Relaxed structures from a DFT study of one Kr atom in hydrogenated amorphous carbon (a-C:H) with 36% H (modelled as C96H54)

They can include metastable forms, forms that only their symmetry keeps from distorting, and reference structures, such as a clean host or a free molecule. Many lattices were held, and may come from another functional. Learned potentials proposed many of the starting structures, and made any amorphous part.

A cell of the film with one added Kr (96 C, 54 H and 1 Kr atoms), relaxed in r2SCAN+rVV10:
151
Lattice="10.2548 -0.0977 -0.2893 -0.0942 10.4037 0.2877 -0.2813 0.2827 10.4784" pbc="T T T"
H 2.612 0.737 -0.016
C 7.516 5.347 -0.027
C 7.939 1.738 0.391
C 5.549 1.963 0.392
C 8.154 3.055 0.376
H 2.392 8.936 0.441
C 4.845 5.102 0.493
H 1.808 6.59 0.507
C 6.4 10.148 0.557
H 4.336 9.361 0.666
H 10.138 0.444 0.808
C 3.108 1.183 0.835
H 0.869 4.409 0.925
C 4.555 0.992 1.112
H 4.499 5.951 1.082
H 7.386 7.698 1.34
H 8.128 9.332 1.333
C 5.04 9.958 1.252
C 7.739 5.129 1.449
C 0.53 3.64 1.614
C 4.864 4.013 1.575
C 8.253 0.941 1.658
C 2.509 2.02 1.685
C 8.192 3.717 1.719
H 4.982 7.291 1.697
C 7.417 10.063 1.675
C 9.744 0.515 1.834
C 5.735 2.771 1.763
H 9.511 8.8 1.824
C 1.154 2.479 1.856
H 1.343 8.721 2.024
C 9.642 3.751 2.298
C 3.764 3.929 2.339
H 2.992 4.697 2.38
C 7.088 7.404 2.352
C 4.761 1.744 2.457
C 7.421 5.932 2.478
C 5.552 7.687 2.543
C 7.065 2.962 2.591
C 5.349 9.225 2.602
C 9.839 9.442 2.647
H 3.02 7.619 2.673
C 0.378 1.647 2.84
C 3.468 2.527 2.793
H 9.769 4.736 2.754
H 1.656 10.15 2.921
C 7.681 1.604 2.993
C 1.082 9.215 2.965
C 6.763 9.665 2.964
C 9.971 2.655 3.331
C 7.572 8.452 3.444
H 3.43 9.901 3.409
H 1.045 1.116 3.52
C 6.702 0.508 3.637
C 5.123 0.83 3.621
C 2.83 7.751 3.74
C 4.471 9.818 3.704
C 7.153 5.305 3.831
C 5.162 6.934 3.789
C 9.018 8.841 3.826
H 1.28 4.184 3.878
C 8.756 2.084 4
C 6.918 3.741 3.959
H 9.529 7.875 3.955
C 1.723 8.441 4.064
C 3.109 2.26 4.248
C 5.823 5.867 4.252
H 7.159 8.034 4.36
H 9.126 1.228 4.548
C 0.838 3.439 4.545
C 4.052 7.491 4.613
C 8.365 5.5 4.732
C 5.644 3.657 4.779
H 8.838 6.471 4.84
C 4.281 1.47 4.88
C 8.081 3.146 4.872
C 2.021 2.574 4.994
C 4.624 8.965 4.975
C 8.961 4.357 5.088
C 5.136 4.885 5.057
C 9.184 9.503 5.253
C 6.816 10.237 5.261
C 5.319 2.408 5.466
C 1.323 8.578 5.5
C 5.996 9.201 5.549
C 0.157 4.255 5.698
H 0.937 7.564 5.72
C 3.628 0.454 5.793
H 0.667 5.221 5.806
C 3.679 6.648 5.829
C 4.092 5.362 5.92
C 0.158 9.4 6.066
C 8.042 10.208 6.142
C 3.86 9.423 6.192
H 9.584 1.426 6.305
C 6.258 1.989 6.318
C 7.665 2.496 6.293
C 1.92 2.025 6.411
C 2.554 0.69 6.542
C 8.55 1.196 6.542
C 2.516 8.723 6.518
H 0.876 1.971 6.694
H 0.278 3.735 6.651
H 3.724 4.72 6.722
H 6.091 1.106 6.918
C 6.164 8.668 6.934
C 2.859 7.281 6.954
H 6.186 7.567 6.981
H 2.374 2.751 7.108
H 1.934 6.709 7.102
H 8.758 7.583 7.141
C 7.517 9.316 7.37
C 7.982 3.426 7.454
H 9.025 3.71 7.53
C 4.812 9.268 7.485
C 0.504 9.564 7.475
H 8.538 1.042 7.623
C 1.987 9.778 7.551
H 5.048 10.287 7.8
C 8.612 8.379 7.891
H 4.569 6.683 8.096
H 7.286 10.019 8.179
C 3.652 7.232 8.294
H 6.137 3.564 8.449
C 7.199 3.81 8.469
C -0.283 9.105 8.466
C 4.01 8.666 8.633
H 8.249 7.89 8.803
C 2.698 9.493 8.892
H 6.357 1.524 9.124
H 3.656 4.565 9.124
H 5.627 5.549 9.1
Kr 0.524 2.447 9.224
H 3.012 10.459 9.306
C 2.933 6.585 9.449
H 8.85 4.579 9.516
H 4.609 8.672 9.55
C 7.792 4.351 9.749
C 0.28 9.11 9.859
C 3.362 5.223 9.956
C 1.8 8.792 9.952
H 4.807 2.9 10.122
C 5.762 5.897 10.127
H 7.796 6.496 10.078
H 5.636 6.985 10.078
C 2.044 7.319 10.129
C 6.41 1.439 10.212
H 6.314 9.658 10.281
H 0.093 10.094 10.318
H 2.532 4.744 10.479
H -0.257 8.384 10.485

A cell of the film with one added Kr (96 C, 54 H and 1 Kr atoms), relaxed in r2SCAN+rVV10:
151
Lattice="10.2548 -0.0977 -0.2893 -0.0942 10.4037 0.2877 -0.2813 0.2827 10.4784" pbc="T T T"
C 7.498 5.319 -0.039
H 2.774 4.564 0.051
C 7.929 1.702 0.382
C 5.535 1.948 0.382
C 8.105 3.021 0.38
C 4.84 5.102 0.522
H 2.401 9.102 0.451
H 1.916 6.726 0.62
C 6.383 10.129 0.551
H 4.324 9.333 0.667
H 10.121 0.408 0.794
C 3.091 1.208 0.78
H 0.834 4.386 0.869
C 4.532 0.98 1.088
H 4.535 5.946 1.139
C 5.022 9.942 1.245
H 7.374 7.684 1.337
H 8.115 9.307 1.324
C 7.723 5.111 1.44
C 0.493 3.611 1.549
C 8.245 0.914 1.646
C 4.842 3.992 1.58
C 2.487 2.013 1.655
C 8.164 3.696 1.709
H 4.966 7.285 1.701
C 7.405 10.04 1.667
C 9.735 0.485 1.822
C 1.127 2.457 1.796
C 5.712 2.751 1.758
H 9.504 8.771 1.827
H 1.337 8.677 2.037
C 9.625 3.725 2.261
C 3.74 3.906 2.341
C 7.077 7.389 2.348
C 4.733 1.722 2.443
H 2.974 4.678 2.39
C 7.409 5.916 2.468
C 5.542 7.676 2.545
C 7.045 2.943 2.585
C 5.338 9.213 2.6
C 9.834 9.416 2.647
H 9.766 4.713 2.708
H 3.023 7.6 2.693
C 0.371 1.629 2.804
C 3.437 2.501 2.785
H 1.652 10.119 2.912
C 7.669 1.587 2.977
C 1.077 9.185 2.97
C 6.754 9.65 2.958
C 9.965 2.633 3.297
C 7.564 8.435 3.443
H 3.422 9.885 3.415
H 1.056 1.109 3.475
C 6.695 0.498 3.624
C 5.112 0.819 3.611
C 4.464 9.807 3.705
H 1.283 4.143 3.842
C 7.145 5.288 3.822
C 5.161 6.925 3.795
C 2.832 7.735 3.759
C 9.012 8.818 3.827
C 8.75 2.066 3.974
C 6.909 3.724 3.955
H 9.521 7.85 3.952
C 1.722 8.422 4.078
C 3.092 2.246 4.251
C 5.822 5.855 4.252
H 7.148 8.019 4.359
H 9.123 1.204 4.509
C 0.827 3.413 4.517
C 4.061 7.487 4.628
C 8.36 5.483 4.717
C 5.645 3.65 4.787
H 8.834 6.453 4.825
C 4.277 1.468 4.877
C 8.084 3.127 4.859
C 2.005 2.561 5.003
C 4.627 8.963 4.978
C 8.959 4.34 5.068
C 5.145 4.88 5.073
C 6.82 10.237 5.249
C 9.185 9.477 5.253
C 5.324 2.397 5.468
C 1.328 8.563 5.516
C 6.001 9.204 5.549
C 0.156 4.243 5.654
H 0.67 5.207 5.737
H 0.951 7.548 5.745
C 3.62 0.456 5.785
C 3.711 6.656 5.858
C 4.121 5.37 5.954
C 0.159 9.384 6.073
C 8.052 10.204 6.127
H 9.608 1.424 6.211
C 3.861 9.431 6.189
C 6.273 1.965 6.304
C 7.687 2.46 6.286
C 2.551 0.695 6.54
C 8.591 1.178 6.502
C 1.943 2.047 6.452
C 2.525 8.727 6.527
H 0.287 3.737 6.611
H 0.923 2.037 6.828
H 3.766 4.738 6.77
H 6.106 1.085 6.905
C 6.167 8.694 6.942
C 2.891 7.297 6.978
H 6.195 7.594 7.011
H 2.485 2.757 7.104
H 1.98 6.711 7.11
H 8.724 7.644 7.196
C 7.509 9.364 7.375
C 8.022 3.319 7.495
C 4.817 9.3 7.478
C 0.509 9.573 7.479
H 8.645 1.026 7.584
C 1.992 9.79 7.551
H 9.091 3.397 7.688
H 5.049 10.324 7.777
C 8.598 8.45 7.934
H 4.589 6.727 8.142
H 7.259 10.097 8.15
H 6.126 3.705 8.307
C 3.672 7.281 8.328
C 7.206 3.805 8.438
Kr 0.065 5.807 8.489
C -0.279 9.154 8.486
C 4.028 8.718 8.636
H 8.234 7.983 8.858
C 2.72 9.55 8.891
H 6.342 1.51 9.117
H 5.589 5.539 9.112
H 3.591 4.633 9.161
H 3.045 10.528 9.264
C 2.976 6.68 9.519
H 4.635 8.736 9.546
H 8.812 4.489 9.584
C 7.745 4.306 9.756
C 0.303 9.176 9.873
C 3.341 5.293 10.005
H 7.789 6.454 10.048
C 1.837 8.893 9.987
H 4.802 2.89 10.111
C 5.747 5.884 10.137
H 5.627 6.973 10.091
C 6.394 1.42 10.205
C 2.135 7.443 10.227
H 6.297 9.64 10.274
H 0.103 10.164 10.319
H 2.312 1.135 10.361
H -0.224 8.452 10.511

A cell of the film with one added Kr (96 C, 54 H and 1 Kr atoms), relaxed in r2SCAN+rVV10:
151
Lattice="10.2548 -0.0977 -0.2893 -0.0942 10.4037 0.2877 -0.2813 0.2827 10.4784" pbc="T T T"
H 2.617 0.847 -0.047
C 7.562 5.373 -0.025
H 2.845 4.567 0.089
C 7.977 1.761 0.394
C 5.612 2.011 0.435
C 8.185 3.079 0.38
H 2.394 9.069 0.421
C 4.902 5.161 0.54
H 1.841 6.714 0.582
C 6.421 10.183 0.555
H 4.351 9.408 0.661
H 10.157 0.467 0.799
C 3.135 1.252 0.816
H 0.886 4.434 0.888
C 4.58 1.042 1.108
H 4.617 6.007 1.159
C 5.059 9.998 1.248
H 7.397 7.713 1.332
H 8.147 9.354 1.332
C 7.766 5.15 1.453
C 0.541 3.66 1.568
C 4.911 4.049 1.603
C 8.281 0.962 1.662
C 2.537 2.07 1.683
C 8.214 3.739 1.72
H 4.989 7.331 1.7
C 7.439 10.088 1.675
C 9.77 0.537 1.828
C 1.174 2.506 1.822
C 5.778 2.797 1.801
H 9.551 8.824 1.811
H 1.403 8.813 2.021
C 9.665 3.776 2.273
C 7.101 7.423 2.345
C 3.803 3.967 2.353
H 3.035 4.738 2.39
C 4.781 1.775 2.469
C 7.442 5.952 2.48
C 5.569 7.711 2.544
C 7.101 2.983 2.611
C 5.368 9.251 2.599
C 9.865 9.463 2.642
H 9.805 4.765 2.72
H 3.065 7.662 2.662
C 0.404 1.679 2.818
C 3.495 2.571 2.803
C 7.713 1.621 3.005
C 1.11 9.245 2.982
C 6.783 9.688 2.961
H 1.677 10.185 3.012
C 10 2.688 3.309
C 7.588 8.469 3.43
H 3.447 9.917 3.398
H 1.08 1.154 3.493
C 6.724 0.523 3.643
C 5.136 0.845 3.624
C 2.855 7.756 3.728
C 4.486 9.835 3.7
H 1.32 4.225 3.84
C 7.181 5.324 3.837
C 5.184 6.948 3.791
C 9.032 8.846 3.805
H 9.54 7.877 3.913
C 8.798 2.107 4.004
C 6.956 3.757 3.973
C 1.734 8.422 4.054
C 3.131 2.291 4.256
C 5.849 5.88 4.254
H 7.179 8.051 4.349
C 0.868 3.484 4.503
H 9.172 1.252 4.554
C 4.069 7.497 4.613
C 8.395 5.523 4.732
C 5.678 3.664 4.784
H 8.868 6.494 4.835
C 4.288 1.477 4.885
C 8.127 3.164 4.886
C 2.006 2.583 4.96
C 4.635 8.976 4.97
C 8.998 4.383 5.092
C 5.166 4.893 5.059
C 9.19 9.467 5.246
C 6.832 10.24 5.263
C 5.358 2.405 5.464
C 1.329 8.511 5.49
C 6.004 9.21 5.546
C 0.2 4.299 5.671
H 0.977 7.483 5.697
C 3.593 0.442 5.758
H 0.647 1.354 5.843
H 0.702 5.27 5.758
C 3.711 6.654 5.84
C 4.125 5.371 5.924
C 0.148 9.305 6.064
C 8.058 10.191 6.146
C 1.606 1.776 6.167
C 3.863 9.421 6.188
C 6.302 2.001 6.317
C 7.717 2.493 6.303
C 2.456 0.616 6.433
H 9.604 1.409 6.421
C 2.523 8.687 6.51
C 8.56 1.172 6.564
H 0.349 3.788 6.624
H 3.754 4.735 6.724
H 6.136 1.131 6.937
C 6.16 8.671 6.93
C 2.887 7.27 6.973
H 6.164 7.57 6.975
H 1.367 2.371 7.053
H 1.974 6.677 7.125
H 8.732 7.541 7.2
C 7.516 9.303 7.372
C 8.085 3.368 7.496
C 4.814 9.291 7.472
C 0.493 9.483 7.464
C 1.964 9.735 7.512
H 8.484 1.017 7.644
H 9.161 3.478 7.655
H 5.061 10.315 7.765
C 8.595 8.364 7.922
Kr 3.653 2.571 8.239
H 4.582 6.715 8.158
H 7.279 10.012 8.172
C 3.665 7.273 8.329
H 6.213 3.743 8.355
C 7.292 3.862 8.453
C -0.296 9.087 8.475
C 4.013 8.715 8.63
H 8.224 7.913 8.85
C 2.689 9.533 8.859
H 6.371 1.585 9.138
H 5.646 5.542 9.121
H 3.666 4.716 9.199
H 2.989 10.514 9.236
C 2.952 6.682 9.521
H 4.607 8.747 9.549
H 8.917 4.601 9.555
C 7.852 4.38 9.755
C 0.277 9.196 9.859
C 3.387 5.339 10.043
C 1.798 8.881 9.955
C 5.805 5.918 10.135
H 7.842 6.525 10.091
H 5.681 7.005 10.054
C 6.442 1.477 10.224
H 4.929 3.002 10.198
C 2.058 7.424 10.184
H 0.101 10.218 10.234
H 6.332 9.696 10.275
H -0.254 8.525 10.549

A cell of the film with one added Kr (96 C, 54 H and 1 Kr atoms), relaxed in r2SCAN+rVV10:
151
Lattice="10.2548 -0.0977 -0.2893 -0.0942 10.4037 0.2877 -0.2813 0.2827 10.4784" pbc="T T T"
H 2.729 4.589 0.096
C 7.933 1.668 0.399
C 5.537 1.927 0.386
C 8.148 2.982 0.396
C 4.82 5.081 0.504
H 1.729 6.684 0.513
H 2.414 9.022 0.47
C 6.377 10.103 0.57
H 4.314 9.32 0.686
H 10.11 0.378 0.814
C 3.09 1.188 0.787
H 0.827 4.346 0.846
C 4.531 0.966 1.095
H 4.582 5.953 1.109
H 7.338 7.677 1.332
H 8.107 9.279 1.343
C 5.015 9.927 1.262
C 7.703 5.076 1.409
C 0.488 3.58 1.537
C 4.822 3.977 1.568
C 8.237 0.886 1.662
C 2.483 1.99 1.661
C 8.166 3.672 1.714
H 4.925 7.281 1.721
C 7.398 10.012 1.684
C 9.727 0.462 1.84
C 1.123 2.429 1.797
C 5.705 2.74 1.756
H 9.486 8.752 1.849
H 1.309 8.627 2.06
C 9.629 3.711 2.255
C 3.723 3.89 2.331
C 7.046 7.367 2.34
C 4.729 1.714 2.448
H 2.952 4.657 2.373
C 7.366 5.886 2.428
C 7.039 2.923 2.584
C 5.518 7.667 2.556
C 5.324 9.202 2.618
H 9.781 4.702 2.687
H 3.008 7.592 2.717
C 9.819 9.395 2.668
C 0.369 1.61 2.812
C 3.431 2.49 2.788
H 1.639 10.089 2.897
C 7.662 1.57 2.978
C 1.061 9.159 2.984
C 6.743 9.628 2.974
C 9.966 2.623 3.297
H 3.41 9.883 3.432
H 1.054 1.093 3.486
C 7.546 8.406 3.457
C 6.69 0.486 3.628
C 5.106 0.813 3.619
C 4.453 9.803 3.721
H 1.29 4.129 3.821
C 7.126 5.261 3.786
C 5.146 6.919 3.808
C 2.823 7.734 3.783
C 8.996 8.792 3.845
C 8.748 2.052 3.967
C 6.897 3.702 3.952
H 9.515 7.832 3.967
C 1.709 8.415 4.101
C 5.803 5.834 4.239
C 3.094 2.249 4.257
H 7.126 7.99 4.372
H 9.119 1.183 4.489
C 0.836 3.414 4.512
C 8.395 5.45 4.594
H 8.892 6.41 4.649
C 4.053 7.485 4.65
C 5.636 3.631 4.788
C 4.27 1.465 4.886
C 8.087 3.111 4.859
C 2.008 2.572 5.008
C 8.969 4.324 5.016
C 4.614 8.97 5.006
C 5.114 4.858 5.05
C 9.161 9.445 5.273
C 6.816 10.241 5.254
C 5.332 2.382 5.481
C 1.309 8.559 5.536
C 0.162 4.269 5.629
C 5.975 9.238 5.587
H 0.652 5.249 5.68
C 3.583 0.461 5.777
H 0.938 7.542 5.765
C 4.088 5.352 5.937
C 3.691 6.646 5.87
H 9.633 1.402 6.128
C 0.138 9.373 6.095
C 8.047 10.199 6.129
C 3.826 9.444 6.204
C 6.293 1.94 6.305
C 7.716 2.421 6.283
C 2.524 0.706 6.543
C 8.631 1.153 6.465
C 1.939 2.068 6.46
C 2.502 8.73 6.544
H 0.301 3.806 6.608
H 3.729 4.71 6.743
H 0.921 2.088 6.843
H 6.117 1.067 6.91
C 2.869 7.295 6.994
C 6.101 8.825 7.011
H 2.504 2.767 7.104
Kr 7.171 5.987 7.104
H 1.952 6.71 7.148
H 6.023 7.76 7.133
H 8.791 7.754 7.294
C 7.482 9.432 7.418
H 8.744 1.009 7.542
C 8.086 3.208 7.519
C 4.756 9.394 7.522
C 0.491 9.603 7.494
H 9.153 3.402 7.645
C 1.97 9.802 7.562
H 4.895 10.432 7.834
C 8.594 8.554 8.012
H 4.566 6.737 8.174
H 7.265 10.207 8.162
C 3.648 7.293 8.342
H 6.206 3.448 8.399
C 7.28 3.602 8.5
C -0.298 9.274 8.531
C 3.99 8.739 8.662
H 8.247 8.092 8.945
C 2.682 9.557 8.911
H 6.348 1.462 9.133
H 5.544 5.289 9.101
H 3.504 4.608 9.184
H 2.999 10.534 9.293
H 8.867 4.477 9.544
C 2.903 6.67 9.503
H 4.598 8.751 9.572
C 7.808 4.233 9.754
H 5.603 6.828 9.901
C 0.302 9.325 9.906
C 3.285 5.294 10.016
H 7.751 6.395 10.006
C 1.79 8.895 9.985
H 4.807 2.863 10.106
C 5.722 5.753 10.072
C 6.397 1.389 10.221
C 1.994 7.413 10.153
H 6.287 9.613 10.293
H 0.226 10.354 10.291
H 2.312 1.111 10.372
C 7.206 5.529 10.401
H -0.282 8.7 10.595

A cell of the film with one added Kr (96 C, 54 H and 1 Kr atoms), relaxed in r2SCAN+rVV10:
151
Lattice="10.7473 0.3536 -0.4012 0.3643 10.5451 0.0131 -0.4098 0.0125 10.3852" pbc="T T T"
C 9.972 5.8 -0.057
H 1.182 2.83 -0.002
C 3.367 7.903 0.171
C 0.417 7.987 0.201
C 9.769 10.337 0.168
H 3.513 2.193 0.307
H 5.822 2.429 0.32
C 6.387 5.486 0.269
C 7.704 5.804 0.257
C 8.068 8.323 0.373
H 1.206 4.956 0.469
H 10.517 1.612 0.556
H 3.817 3.901 0.629
H 2.602 6.02 0.765
C 10.29 8.073 0.757
C 6.655 8.746 0.778
C 5.448 6.579 0.893
C 9.699 1.037 1.01
H 8.813 1.688 0.97
C 8.263 6.935 1.044
C 9.252 9.117 0.991
C 9.777 6.722 1.132
H 3.234 8.249 1.203
H 6.681 9.724 1.276
H 4.635 6.086 1.435
C 6.189 7.622 1.782
H 4.204 1.379 2.181
C 7.511 7.114 2.303
C 8.882 9.34 2.432
C 9.992 0.814 2.513
C 10.305 6.29 2.479
H 1.624 1.886 2.553
H 3.54 3.735 2.722
H 0.364 5.207 2.817
H 4.875 9.089 2.78
H 7.417 6.198 2.898
H 9.804 1.784 2.99
C 5.528 8.242 3.026
H 5.837 2.856 3.141
C 9.337 10.393 3.134
C 1.757 0.989 3.17
H 10.588 3.862 3.226
C 8.034 8.249 3.164
C 0.706 0.157 3.314
C 4.373 1.272 3.259
H 5.092 0.454 3.386
H 4.458 5.832 3.376
H 8.04 3.798 3.479
H 7.775 2.015 3.558
H 4.916 7.535 3.593
C 3.953 3.699 3.738
C 9.998 6.712 3.738
C 4.999 2.57 3.789
C 6.735 8.676 3.84
H 1.211 9.811 3.946
C 3.043 0.937 3.99
C 4.66 4.984 4.016
H 1.865 3.371 4.118
C 10.078 3.931 4.177
C 9.056 7.772 4.161
C 8.733 3.917 4.304
C 7.685 1.381 4.424
H 3.476 10.471 4.421
C 8.651 10.734 4.415
C 2.782 3.352 4.718
C 10.69 6.156 4.91
C 5.571 5.042 4.989
C 6.823 9.217 5.047
C 2.934 1.91 5.224
H 6.156 5.945 5.17
C 5.455 2.475 5.255
H 2.26 5.306 5.285
C 9.198 8.511 5.288
H 0.808 1.503 5.364
C 10.65 4.637 5.387
C 6.751 1.66 5.527
C 8.21 9.659 5.487
C 8.35 4.201 5.677
H 5.965 9.416 5.684
H 6.371 0.686 5.775
C 2.481 4.378 5.826
H 0.437 8.842 5.788
C 5.74 3.875 5.908
C 1.683 1.524 6.02
C 10.556 8.484 5.96
C 4.27 1.836 6.061
H 4.459 0.767 6.24
C 0.301 6.706 6.237
C 9.47 4.569 6.348
Kr 3.341 8.482 6.253
H 10.103 10.799 6.318
H 1.799 0.515 6.444
C 7.171 3.783 6.523
C 1.21 3.965 6.578
H 3.673 5.844 6.752
C 7.377 2.26 6.887
C 3.46 4.804 6.969
C 8.216 10.088 7.031
C 1.502 2.51 7.128
H 5.279 6.637 7.147
C 4.762 4.025 7.163
C 8.869 1.827 7.326
H 7.391 5.737 7.262
C 9.545 10.86 7.261
C 4.24 2.573 7.437
C 0.773 6.284 7.484
H 8.302 9.108 7.515
C 9.833 2.716 7.66
C 7.16 4.748 7.684
C 9.624 4.244 7.821
C 1.166 4.913 7.801
C 7.072 10.748 7.814
C 6.475 1.534 7.922
C -0.003 8.421 7.867
C 2.809 2.454 7.98
C 5.702 4.798 8.218
C 5.352 6.294 8.185
C 10.381 9.887 8.163
C 0.537 2.104 8.295
C 2.606 4.823 8.318
H 2.77 1.43 8.392
C 0.565 7.224 8.432
H 6.443 10.067 8.371
H 0.74 1.057 8.554
C 5.144 1.997 8.571
C 8.309 4.42 8.646
H 6.217 6.83 8.584
H 4.699 1.05 8.91
C 0.216 4.393 8.902
H 8.124 3.409 9.034
C 4.173 6.635 9.012
C 2.522 3.429 9.08
C 3.004 6 9.137
H 5.782 8.678 9.051
C 0.995 3.139 9.35
C 5.736 4.282 9.679
H 7.805 8.286 9.672
C 10.576 9.817 9.692
H 6.71 3.827 9.788
C 8.409 5.305 9.85
C 4.947 2.971 9.858
C 0.716 6.878 9.859
H 2.644 8.722 9.879
H 8.565 10.638 9.855
C 5.26 8.743 10.007
H 4.645 9.65 9.971
C 0.121 5.388 10.095
C 3.462 3.141 10.234
C 2.189 6.658 10.243
C 4.377 7.527 10.187
H 0.711 10.076 10.355

A cell of the film with one added Kr (96 C, 54 H and 1 Kr atoms), relaxed in r2SCAN+rVV10:
151
Lattice="10.7473 0.3536 -0.4012 0.3643 10.5451 0.0131 -0.4098 0.0125 10.3852" pbc="T T T"
C 3.893 3.341 -0.131
C 9.975 5.799 -0.056
H 1.174 2.867 0.015
C 3.376 7.863 0.149
C 0.407 7.982 0.204
C 9.743 10.326 0.19
C 6.401 5.483 0.258
C 7.713 5.805 0.254
Kr 2.854 0.363 0.449
H 5.792 2.479 0.354
H 3.931 4.288 0.417
C 8.075 8.313 0.386
H 1.204 4.957 0.461
H 10.539 1.575 0.596
H 3.514 2.62 0.585
H 2.608 5.979 0.732
C 10.292 8.066 0.772
C 6.654 8.726 0.766
C 5.453 6.558 0.882
C 9.708 1.012 1.043
H 8.838 1.686 1.007
C 9.246 9.104 1.012
C 9.781 6.713 1.141
C 8.267 6.926 1.052
H 3.227 8.219 1.173
H 6.653 9.713 1.249
H 4.641 6.063 1.425
C 6.184 7.605 1.774
H 4.236 1.311 2.263
C 7.503 7.098 2.306
C 8.866 9.322 2.45
C 10.302 6.281 2.487
C 9.988 0.779 2.551
H 1.565 1.872 2.732
H 3.541 3.662 2.729
H 0.368 5.206 2.832
H 4.866 9.072 2.768
H 7.404 6.179 2.895
H 9.816 1.752 3.027
C 5.514 8.221 3.017
H 5.83 2.79 3.173
H 10.583 3.857 3.219
C 8.015 8.23 3.175
C 9.316 10.372 3.159
C 1.731 0.937 3.28
C 4.376 1.212 3.338
C 0.693 0.085 3.362
H 4.447 5.777 3.355
H 5.096 0.4 3.486
H 8.038 3.783 3.474
H 7.78 2.006 3.596
H 4.893 7.513 3.575
C 3.948 3.646 3.749
C 9.985 6.702 3.744
C 4.993 2.522 3.831
C 6.713 8.651 3.845
H 1.197 9.687 3.91
C 4.653 4.937 4.006
C 3.039 0.88 4.067
H 1.86 3.318 4.136
C 10.076 3.921 4.172
C 9.036 7.753 4.173
C 8.731 3.902 4.299
C 8.625 10.711 4.436
C 7.675 1.365 4.454
H 3.472 10.418 4.52
C 2.777 3.311 4.733
C 10.683 6.148 4.911
C 5.567 5.011 4.975
H 6.151 5.918 5.141
C 6.793 9.189 5.056
C 2.935 1.879 5.272
C 5.451 2.455 5.29
H 2.25 5.271 5.26
C 9.175 8.493 5.302
H 0.813 1.456 5.422
C 10.646 4.625 5.382
C 8.178 9.636 5.504
C 6.746 1.644 5.559
C 8.348 4.183 5.673
H 5.927 9.381 5.687
H 6.366 0.671 5.809
C 2.474 4.357 5.818
H 0.417 8.841 5.785
C 5.738 3.861 5.914
C 10.541 8.48 5.958
C 1.689 1.5 6.074
C 4.27 1.824 6.105
C 0.292 6.704 6.232
H 4.461 0.758 6.302
C 9.468 4.555 6.342
H 10.067 10.79 6.323
H 1.819 0.497 6.517
C 7.171 3.775 6.524
C 1.203 3.955 6.577
H 3.658 5.845 6.721
C 7.372 2.257 6.91
C 3.452 4.803 6.952
H 5.273 6.629 7.12
C 8.183 10.081 7.051
C 1.502 2.51 7.157
C 4.76 4.028 7.165
H 7.394 5.738 7.241
C 8.861 1.822 7.348
C 9.518 10.852 7.271
C 4.238 2.584 7.464
C 0.764 6.285 7.478
C 10.726 8.768 7.464
H 8.27 9.106 7.542
C 9.83 2.711 7.675
C 7.164 4.753 7.672
C 9.622 4.243 7.817
C 1.155 4.915 7.788
C 7.047 10.752 7.843
C 6.465 1.542 7.954
C 2.812 2.47 8.012
C 5.708 4.802 8.206
C 5.351 6.29 8.159
C 10.344 9.872 8.163
C 0.536 2.11 8.32
C 2.592 4.834 8.29
H 2.775 1.451 8.42
C 0.553 7.222 8.429
H 6.416 10.077 8.403
H 0.74 1.065 8.583
C 5.134 2.018 8.606
C 8.311 4.429 8.637
H 6.216 6.827 8.554
C 0.21 4.4 8.896
H 4.689 1.075 8.95
H 8.125 3.42 9.027
C 4.172 6.623 8.986
H 5.87 8.541 9.043
C 2.519 3.466 9.091
C 2.995 6.003 9.1
C 0.992 3.158 9.363
C 5.764 4.291 9.669
H 7.827 8.277 9.687
C 10.526 9.803 9.687
H 6.735 3.831 9.771
C 8.413 5.31 9.844
H 2.645 8.645 9.828
H 4.726 9.596 9.825
C 4.946 3.02 9.877
C 0.711 6.876 9.855
H 8.523 10.642 9.902
C 5.301 8.681 9.963
C 0.117 5.391 10.09
C 2.192 6.634 10.223
C 4.388 7.496 10.17
H 0.639 10.076 10.331
